Relaxed structures from a DFT study of Fe on Si's site in Si (Fd-3m)

They can include metastable forms, forms that only their symmetry keeps from distorting, and reference structures, such as a clean host or a free molecule. Many lattices were held, and may come from another functional. Learned potentials proposed many of the starting structures, and made any amorphous part.

A supercell with the defect (1 Fe and 215 Si atoms, net moment 4 μB), relaxed in HSE06:
216
Lattice="16.3327 0 0 0 0 16.3327 0 -16.3327 0" pbc="T T T"
Si 0.68 -15.653 0.68
Si 6.133 -15.65 0.685
Si 11.57 -15.654 0.677
Si 3.404 -12.926 0.681
Si 8.849 -12.93 0.678
Si 14.291 -12.932 0.676
Si 0.682 -10.207 0.677
Si 6.125 -10.208 0.681
Si 11.569 -10.21 0.678
Si 3.401 -7.485 0.682
Si 8.846 -7.487 0.681
Si 14.29 -7.495 0.681
Si 0.68 -4.767 0.681
Si 6.122 -4.764 0.683
Si 11.566 -4.769 0.683
Si 3.403 -2.043 0.681
Si 8.841 -2.044 0.686
Si 14.29 -2.044 0.68
Si 4.768 -14.288 2.038
Si 10.21 -14.291 2.037
Si 15.653 -14.289 2.039
Si 2.044 -11.563 2.039
Si 7.488 -11.569 2.04
Si 12.931 -11.569 2.038
Si 4.764 -8.845 2.041
Si 10.208 -8.848 2.04
Si 15.651 -8.846 2.042
Si 2.04 -6.124 2.044
Si 7.485 -6.125 2.042
Si 12.928 -6.131 2.039
Si 4.762 -3.402 2.045
Si 10.205 -3.406 2.041
Si 15.652 -3.404 2.039
Si 2.043 -0.679 2.04
Si 7.484 -0.682 2.043
Si 12.93 -0.681 2.039
Si 8.843 -15.651 3.395
Si 14.289 -15.651 3.398
Si 3.405 -15.649 3.397
Si 0.681 -12.925 3.397
Si 6.125 -12.927 3.403
Si 11.569 -12.929 3.399
Si 3.402 -10.203 3.405
Si 8.847 -10.208 3.402
Si 14.291 -10.205 3.399
Si 0.68 -7.483 3.408
Si 6.123 -7.485 3.404
Si 11.567 -7.489 3.404
Si 3.4 -4.763 3.407
Si 8.844 -4.764 3.405
Si 14.288 -4.767 3.398
Si 0.678 -2.04 3.399
Si 6.125 -2.042 3.403
Si 11.565 -2.043 3.397
Si 10.195 -0.684 4.749
Si 2.047 -14.284 4.753
Si 7.489 -14.288 4.761
Si 12.929 -14.29 4.76
Si 4.764 -11.565 4.763
Si 10.21 -11.568 4.762
Si 15.654 -11.56 4.754
Si 2.04 -8.843 4.768
Si 7.486 -8.845 4.763
Si 12.931 -8.848 4.764
Si 4.761 -6.122 4.766
Si 10.207 -6.125 4.764
Si 15.646 -6.118 4.769
Si 2.037 -3.395 4.766
Si 7.482 -3.402 4.766
Si 12.926 -3.407 4.755
Si 4.769 -0.673 4.758
Si 15.652 -0.678 4.757
Si 11.546 -15.651 6.101
Si 0.68 -15.64 6.107
Si 6.13 -15.649 6.122
Si 3.404 -12.928 6.123
Si 8.847 -12.927 6.124
Si 14.293 -12.919 6.109
Si 0.68 -10.209 6.126
Si 6.122 -10.204 6.125
Si 11.57 -10.21 6.126
Si 3.398 -7.478 6.13
Si 8.845 -7.486 6.126
Si 14.289 -7.486 6.128
Si 6.12 -4.763 6.128
Si 11.568 -4.764 6.125
Si 0.675 -4.749 6.134
Si 3.412 -2.037 6.115
Si 8.845 -2.043 6.124
Si 14.278 -2.036 6.109
Si 4.773 -14.285 7.481
Si 10.206 -14.292 7.482
Si 15.65 -14.28 7.464
Si 2.04 -11.573 7.487
Si 7.488 -11.564 7.484
Si 12.934 -11.573 7.485
Si 4.759 -8.843 7.487
Si 10.21 -8.845 7.485
Si 15.652 -8.847 7.487
Si 2.033 -6.114 7.494
Si 7.483 -6.124 7.487
Si 12.931 -6.12 7.489
Si 4.76 -3.395 7.49
Si 10.207 -3.404 7.487
Si 15.626 -3.378 7.498
Si 7.487 -0.68 7.484
Si 12.896 -0.684 7.452
Si 2.061 -0.648 7.465
Si 8.847 -15.653 8.847
Si 14.285 -15.673 8.761
Si 3.417 -15.64 8.848
Si 0.681 -12.94 8.847
Si 6.13 -12.925 8.846
Si 11.581 -12.946 8.845
Si 3.401 -10.209 8.847
Si 8.851 -10.208 8.845
Si 14.293 -10.211 8.848
Si 6.119 -7.482 8.847
Si 11.569 -7.486 8.849
Si 8.846 -4.767 8.848
Si 0.718 -2.02 8.8
Si 6.128 -2.04 8.849
Si 11.568 -2.046 8.848
Si 0.676 -7.484 8.851
Si 14.281 -4.756 8.861
Si 3.39 -4.747 8.852
Si 2.063 -14.279 10.212
Si 7.488 -14.29 10.207
Si 12.954 -14.326 10.198
Si 4.774 -11.56 10.207
Si 10.216 -11.576 10.206
Si 15.656 -11.575 10.204
Si 2.041 -8.847 10.208
Si 7.485 -8.846 10.209
Si 12.932 -8.848 10.207
Si 4.756 -6.116 10.213
Si 10.199 -6.134 10.209
Si 15.65 -6.12 10.21
Si 2.023 -3.373 10.233
Si 7.488 -3.404 10.208
Si 12.911 -3.409 10.226
Si 4.769 -0.677 10.208
Si 10.208 -0.683 10.206
Fe 15.629 -0.66 10.238
Si 0.763 -15.666 11.581
Si 6.128 -15.65 11.571
Si 11.578 -15.666 11.567
Si 14.304 -12.953 11.558
Si 3.419 -12.918 11.567
Si 8.851 -12.933 11.568
Si 0.68 -10.211 11.568
Si 6.129 -10.204 11.569
Si 11.575 -10.216 11.567
Si 3.399 -7.485 11.57
Si 8.845 -7.494 11.57
Si 14.289 -7.485 11.57
Si 0.665 -4.755 11.578
Si 6.128 -4.766 11.571
Si 11.553 -4.777 11.57
Si 14.264 -2.07 11.595
Si 3.414 -2.034 11.581
Si 8.847 -2.044 11.57
Si 4.767 -14.289 12.931
Si 10.215 -14.297 12.924
Si 15.664 -14.32 12.913
Si 2.043 -11.572 12.927
Si 7.489 -11.569 12.928
Si 12.94 -11.584 12.92
Si 10.212 -8.854 12.928
Si 4.763 -8.847 12.929
Si 15.653 -8.848 12.927
Si 2.038 -6.12 12.928
Si 7.487 -6.131 12.931
Si 12.928 -6.124 12.931
Si 4.77 -3.406 12.933
Si 10.204 -3.407 12.933
Si 15.633 -3.409 12.949
Si 7.488 -0.681 12.93
Si 12.915 -0.7 12.946
Si 2.074 -0.68 12.966
Si 3.426 -15.65 14.315
Si 8.851 -15.654 14.29
Si 14.293 -15.665 14.283
Si 0.683 -12.942 14.284
Si 6.128 -12.929 14.291
Si 11.574 -12.936 14.286
Si 3.401 -10.209 14.29
Si 8.849 -10.21 14.291
Si 14.293 -10.216 14.284
Si 0.678 -7.485 14.29
Si 6.123 -7.488 14.293
Si 11.57 -7.49 14.289
Si 3.401 -4.763 14.291
Si 8.844 -4.768 14.293
Si 14.289 -4.776 14.307
Si 0.679 -2.045 14.292
Si 6.129 -2.043 14.294
Si 11.554 -2.047 14.306
Si 7.49 -14.291 15.649
Si 12.936 -14.297 15.646
Si 10.212 -11.572 15.648
Si 15.654 -11.574 15.647
Si 12.932 -8.854 15.647
Si 2.042 -8.844 15.649
Si 2.046 -14.291 15.655
Si 4.765 -11.568 15.65
Si 7.487 -8.848 15.652
Si 4.763 -6.125 15.652
Si 10.209 -6.129 15.651
Si 15.65 -6.134 15.66
Si 2.04 -3.403 15.653
Si 7.486 -3.406 15.654
Si 12.926 -3.407 15.656
Si 4.779 -0.683 15.665
Si 10.199 -0.684 15.661
Si 15.654 -0.683 15.652

A supercell with the defect (1 Fe and 215 Si atoms, net moment 2 μB), relaxed in HSE06:
216
Lattice="16.3327 0 0 0 0 16.3327 0 -16.3327 0" pbc="T T T"
Si 0.679 -15.651 0.674
Si 6.133 -15.65 0.67
Si 11.566 -15.65 0.682
Si 3.407 -12.921 0.67
Si 8.85 -12.93 0.681
Si 14.288 -12.927 0.678
Si 0.678 -10.199 0.679
Si 6.126 -10.206 0.682
Si 11.57 -10.208 0.68
Si 3.404 -7.488 0.68
Si 8.847 -7.486 0.681
Si 14.29 -7.488 0.685
Si 0.679 -4.768 0.677
Si 6.127 -4.766 0.678
Si 11.566 -4.767 0.688
Si 3.405 -2.042 0.675
Si 8.855 -2.043 0.678
Si 14.287 -2.043 0.679
Si 4.775 -14.281 2.023
Si 10.21 -14.289 2.044
Si 15.651 -14.289 2.036
Si 2.048 -11.553 2.026
Si 7.489 -11.568 2.041
Si 12.931 -11.568 2.043
Si 4.765 -8.844 2.044
Si 10.209 -8.847 2.042
Si 15.654 -8.844 2.048
Si 2.04 -6.127 2.038
Si 7.486 -6.123 2.044
Si 12.932 -6.124 2.046
Si 4.765 -3.403 2.036
Si 10.21 -3.401 2.049
Si 15.649 -3.407 2.034
Si 2.043 -0.679 2.031
Si 7.501 -0.675 2.027
Si 12.927 -0.682 2.039
Si 8.851 -15.65 3.402
Si 14.29 -15.653 3.395
Si 3.413 -15.64 3.372
Si 0.681 -12.907 3.372
Si 6.127 -12.927 3.401
Si 11.573 -12.929 3.406
Si 3.404 -10.204 3.403
Si 8.848 -10.207 3.403
Si 14.292 -10.209 3.406
Si 0.681 -7.479 3.409
Si 6.125 -7.482 3.406
Si 11.57 -7.486 3.406
Si 3.402 -4.765 3.393
Si 8.845 -4.762 3.409
Si 14.294 -4.76 3.407
Si 0.679 -2.043 3.385
Si 6.146 -2.041 3.373
Si 11.575 -2.041 3.41
Si 2.055 -14.258 4.711
Si 2.041 -3.395 4.749
Si 4.794 -0.664 4.712
Si 15.662 -0.681 4.749
Si 7.49 -14.287 4.762
Si 12.936 -14.296 4.765
Si 4.768 -11.565 4.763
Si 10.211 -11.567 4.764
Si 15.658 -11.574 4.764
Si 2.043 -8.844 4.765
Si 7.488 -8.843 4.764
Si 12.934 -8.845 4.768
Si 4.758 -6.119 4.765
Si 10.211 -6.122 4.768
Si 15.658 -6.112 4.773
Si 7.48 -3.396 4.766
Si 12.944 -3.395 4.775
Si 10.21 -0.679 4.765
Si 0.731 -15.636 6.042
Si 3.417 -1.993 6.045
Si 6.127 -15.652 6.116
Si 11.573 -15.655 6.127
Si 14.312 -12.951 6.127
Si 3.402 -12.927 6.115
Si 8.85 -12.928 6.123
Si 0.683 -10.208 6.125
Si 6.126 -10.204 6.123
Si 11.574 -10.21 6.125
Si 3.402 -7.483 6.127
Si 8.844 -7.48 6.125
Si 14.295 -7.479 6.128
Si 11.575 -4.76 6.127
Si 0.687 -4.743 6.135
Si 6.103 -4.744 6.128
Si 8.849 -2.041 6.125
Si 14.314 -2.035 6.136
Si 4.738 -14.315 7.471
Si 10.209 -14.292 7.484
Si 15.695 -14.331 7.485
Si 2.043 -11.572 7.484
Si 7.48 -11.574 7.481
Si 12.941 -11.58 7.486
Si 4.764 -8.845 7.485
Si 10.206 -8.847 7.486
Si 15.654 -8.845 7.487
Si 2.041 -6.119 7.486
Si 7.476 -6.114 7.486
Si 12.932 -6.122 7.49
Si 4.722 -3.362 7.487
Si 10.209 -3.402 7.487
Si 15.681 -3.375 7.513
Fe 2 -0.716 7.493
Si 7.482 -0.681 7.483
Si 12.938 -0.682 7.486
Si 8.846 -15.654 8.844
Si 0.686 -12.938 8.846
Si 6.112 -12.942 8.84
Si 11.574 -12.934 8.846
Si 3.402 -10.208 8.844
Si 8.843 -10.211 8.845
Si 14.293 -10.21 8.847
Si 0.681 -7.482 8.848
Si 6.122 -7.482 8.846
Si 11.567 -7.486 8.849
Si 8.845 -4.762 8.845
Si 6.118 -2.038 8.847
Si 11.573 -2.042 8.846
Si 3.393 -15.66 8.878
Si 14.308 -15.669 8.851
Si 14.298 -4.756 8.851
Si 3.385 -4.747 8.853
Si 0.685 -2.04 8.957
Si 2.027 -14.3 10.221
Si 7.478 -14.297 10.203
Si 12.94 -14.296 10.203
Si 4.757 -11.577 10.203
Si 10.208 -11.57 10.204
Si 15.654 -11.574 10.205
Si 12.927 -8.85 10.207
Si 2.041 -8.848 10.206
Si 7.483 -8.847 10.204
Si 4.76 -6.116 10.202
Si 10.204 -6.127 10.207
Si 15.65 -6.126 10.212
Si 7.482 -3.403 10.205
Si 12.928 -3.404 10.212
Si 4.754 -0.694 10.219
Si 10.208 -0.682 10.205
Si 2.023 -3.433 10.262
Si 15.622 -0.697 10.26
Si 0.668 -15.658 11.585
Si 6.122 -15.655 11.573
Si 11.571 -15.654 11.565
Si 3.4 -12.933 11.573
Si 8.844 -12.933 11.562
Si 14.293 -12.932 11.568
Si 0.679 -10.21 11.566
Si 6.122 -10.212 11.562
Si 11.567 -10.21 11.569
Si 3.4 -7.482 11.564
Si 8.844 -7.488 11.568
Si 14.287 -7.49 11.568
Si 0.671 -4.792 11.605
Si 6.123 -4.762 11.569
Si 11.565 -4.768 11.567
Si 3.397 -2.054 11.586
Si 8.845 -2.042 11.566
Si 14.262 -2.049 11.604
Si 4.762 -14.293 12.93
Si 10.208 -14.292 12.924
Si 15.648 -14.288 12.939
Si 2.038 -11.569 12.929
Si 7.486 -11.57 12.924
Si 12.929 -11.571 12.928
Si 15.649 -8.851 12.928
Si 4.762 -8.846 12.921
Si 10.207 -8.847 12.929
Si 2.041 -6.143 12.949
Si 7.485 -6.125 12.928
Si 12.927 -6.127 12.928
Si 4.767 -3.406 12.94
Si 10.204 -3.405 12.927
Si 15.644 -3.409 12.944
Si 2.04 -0.682 12.937
Si 7.486 -0.685 12.931
Si 12.911 -0.68 12.949
Si 3.403 -15.653 14.293
Si 8.849 -15.652 14.286
Si 14.285 -15.651 14.295
Si 0.678 -12.926 14.294
Si 6.127 -12.929 14.288
Si 11.567 -12.93 14.288
Si 3.402 -10.205 14.286
Si 8.847 -10.209 14.29
Si 14.289 -10.209 14.289
Si 0.676 -7.498 14.298
Si 6.124 -7.487 14.287
Si 11.569 -7.487 14.291
Si 3.403 -4.769 14.295
Si 8.846 -4.765 14.289
Si 14.285 -4.77 14.298
Si 0.679 -2.045 14.295
Si 6.129 -2.044 14.295
Si 11.556 -2.046 14.298
Si 2.042 -14.288 15.65
Si 7.492 -14.289 15.646
Si 4.768 -11.562 15.644
Si 4.768 -0.681 15.65
Si 12.925 -14.289 15.654
Si 10.209 -11.57 15.652
Si 15.65 -11.564 15.654
Si 2.041 -8.849 15.653
Si 7.485 -8.847 15.65
Si 12.93 -8.848 15.653
Si 4.765 -6.128 15.653
Si 10.207 -6.125 15.652
Si 15.649 -6.131 15.654
Si 2.042 -3.406 15.653
Si 7.49 -3.404 15.655
Si 12.922 -3.407 15.656
Si 10.205 -0.679 15.653
Si 15.648 -0.682 15.651
